Relaxed structures from a DFT study of gaseous SiH3(iPr-amd); name: (N,N'-diisopropylacetamidinato)silane

They can include metastable forms and fragments. An ion may have rearranged or come apart. Learned potentials proposed many of the starting structures.

The neutral form of SiH3(iPr-amd) (8 C, 20 H, 2 N and 1 Si atoms, singlet), relaxed in ωB97X-D3(BJ):
31
pbc="F F F"
Si -1.951 0.733 0.166
H -2.61 -0.261 -0.713
H -2.242 0.497 1.599
H -2.569 2.052 -0.168
C -0.21 2.588 -2.08
C 0.352 2.234 -0.701
C 0.193 3.38 0.301
N -0.241 0.994 -0.189
C 0.473 -0.156 0.092
C 1.967 -0.18 -0.122
N -0.259 -1.115 0.519
C 0.238 -2.437 0.867
C -0.671 -3.024 1.947
C 0.273 -3.328 -0.378
H -1.289 2.797 -2.022
H 0.288 3.484 -2.485
H -0.059 1.756 -2.785
H 1.429 2.053 -0.825
H -0.87 3.617 0.46
H 0.694 4.291 -0.066
H 0.633 3.109 1.273
H 2.461 0.609 0.466
H 2.206 -0.009 -1.182
H 2.39 -1.147 0.173
H 1.262 -2.378 1.284
H -0.69 -2.372 2.834
H -1.702 -3.108 1.568
H -0.326 -4.024 2.254
H -0.732 -3.386 -0.825
H 0.958 -2.921 -1.138
H 0.603 -4.349 -0.125

The cation of SiH3(iPr-amd) (8 C, 20 H, 2 N and 1 Si atoms, charge +1, doublet), relaxed in ωB97X-D3(BJ):
31
pbc="F F F"
Si -1.682 1.247 1.379
H -1.028 -1.165 1.02
H -1.473 0.188 2.403
H -1.588 2.599 1.966
C -1.113 3.129 -0.974
C 0.1 2.332 -0.496
C 1.035 3.138 0.4
N -0.342 1.074 0.199
C 0.243 -0.097 -0.096
C 1.428 -0.153 -1.018
N -0.216 -1.223 0.422
C 0.273 -2.609 0.215
C -0.206 -3.442 1.399
C -0.214 -3.158 -1.124
H -1.688 3.563 -0.141
H -0.769 3.97 -1.594
H -1.785 2.508 -1.585
H 0.644 2.023 -1.395
H 0.518 3.493 1.304
H 1.405 4.02 -0.144
H 1.905 2.542 0.716
H 2.161 0.619 -0.752
H 1.102 0.024 -2.054
H 1.918 -1.129 -0.98
H 1.372 -2.577 0.236
H 0.166 -3.038 2.353
H -1.307 -3.483 1.432
H 0.16 -4.474 1.3
H -1.314 -3.188 -1.152
H 0.136 -2.548 -1.971
H 0.16 -4.182 -1.267

The anion of SiH3(iPr-amd) (8 C, 20 H, 2 N and 1 Si atoms, charge -1, doublet), relaxed in ωB97X-D3(BJ):
31
pbc="F F F"
Si -1.249 -0.425 -0.929
H -0.729 -1.816 -1.257
H -1.513 -0.044 -2.417
H -2.721 -0.527 -0.589
C 1.671 0.681 -2.317
C 0.775 1.654 -1.534
C 0.005 2.584 -2.476
N -0.126 0.962 -0.636
C 0.302 0.527 0.648
C 0.721 1.529 1.694
N -0.668 -0.433 0.913
C -0.507 -1.436 1.931
C 0.676 -2.382 1.657
C -1.812 -2.225 2.061
H 2.421 1.213 -2.932
H 2.196 0.016 -1.613
H 1.052 0.054 -2.98
H 1.439 2.288 -0.915
H 0.692 3.138 -3.141
H -0.586 3.309 -1.893
H -0.693 2 -3.094
H 1.069 1.023 2.61
H -0.134 2.188 1.975
H 1.542 2.175 1.339
H -0.313 -0.948 2.913
H 1.603 -1.797 1.544
H 0.812 -3.115 2.474
H 0.51 -2.927 0.713
H -2.044 -2.728 1.108
H -1.742 -2.992 2.853
H -2.649 -1.547 2.29

The neutral form of SiH2(iPr-amd) (8 C, 19 H, 2 N and 1 Si atoms, doublet), relaxed in ωB97X-D3(BJ):
30
pbc="F F F"
Si -0.401 1.238 -0.824
H -0.839 0.717 -2.153
H -0.544 2.716 -0.878
C 2.309 -1.173 -1.366
C 2.359 0.188 -0.666
C 2.877 1.284 -1.593
N 1.061 0.588 -0.161
C 0.3 -0.172 0.786
C 0.822 -0.447 2.163
N -0.991 0.417 0.583
C -2.236 -0.193 1.002
C -3.379 0.766 0.677
C -2.447 -1.568 0.362
H 1.89 -1.937 -0.693
H 1.663 -1.12 -2.258
H 3.313 -1.497 -1.683
H 3.051 0.11 0.194
H 2.203 1.403 -2.459
H 3.876 1.036 -1.983
H 2.935 2.248 -1.066
H 0.952 0.492 2.738
H 1.796 -0.958 2.117
H 0.13 -1.097 2.721
H -2.2 -0.324 2.1
H -3.227 1.738 1.169
H -3.438 0.935 -0.413
H -4.347 0.355 1.002
H -3.362 -2.05 0.742
H -2.535 -1.47 -0.733
H -1.59 -2.225 0.572

The cation of SiH2(iPr-amd) (8 C, 19 H, 2 N and 1 Si atoms, charge +1, singlet), relaxed in ωB97X-D3(BJ):
30
pbc="F F F"
Si -0.415 -1.143 1.043
H 0.487 -1.683 2.072
H -1.765 -1.727 1.029
C -0.371 -1.675 -2.79
C 0.735 -1.662 -1.737
C 1.111 -3.061 -1.262
N 0.318 -0.89 -0.558
C 0.208 0.435 -0.395
C 0.593 1.497 -1.359
N -0.349 0.618 0.81
C -0.589 1.869 1.543
C 0.666 2.294 2.302
C -1.785 1.652 2.464
H -1.278 -2.159 -2.395
H -0.044 -2.236 -3.678
H -0.635 -0.657 -3.114
H 1.632 -1.171 -2.147
H 1.445 -3.677 -2.109
H 1.925 -3.028 -0.522
H 0.238 -3.567 -0.813
H -0.321 1.92 -1.806
H 1.226 1.098 -2.16
H 1.122 2.309 -0.84
H -0.847 2.635 0.794
H 0.938 1.538 3.056
H 0.491 3.247 2.823
H 1.525 2.429 1.627
H -1.568 0.859 3.201
H -2.684 1.37 1.895
H -2.007 2.569 3.026

The anion of SiH2(iPr-amd) (8 C, 19 H, 2 N and 1 Si atoms, charge -1, singlet), relaxed in ωB97X-D3(BJ):
30
pbc="F F F"
Si 0.145 2.689 1.746
H -0.553 1.85 2.828
H 1.548 2.534 2.368
C 1.171 -2.861 -0.566
C -0.1 -2.27 0.06
C -1.347 -2.932 -0.536
N -0.174 -0.845 -0.191
C 0.28 0.005 0.68
C 0.882 -0.419 2.009
N 0.266 1.35 0.434
C -0.137 1.733 -0.93
C 0.637 2.962 -1.411
C -1.651 1.934 -1.038
H 1.185 -2.641 -1.647
H 1.226 -3.956 -0.428
H 2.073 -2.409 -0.123
H -0.091 -2.515 1.141
H -1.341 -4.026 -0.382
H -2.256 -2.516 -0.073
H -1.399 -2.726 -1.618
H 1.434 0.413 2.461
H 1.56 -1.275 1.867
H 0.094 -0.719 2.718
H 0.128 0.884 -1.579
H 0.394 3.846 -0.801
H 0.389 3.176 -2.466
H 1.723 2.785 -1.337
H -1.968 2.764 -0.385
H -2.169 1.015 -0.725
H -1.948 2.166 -2.077
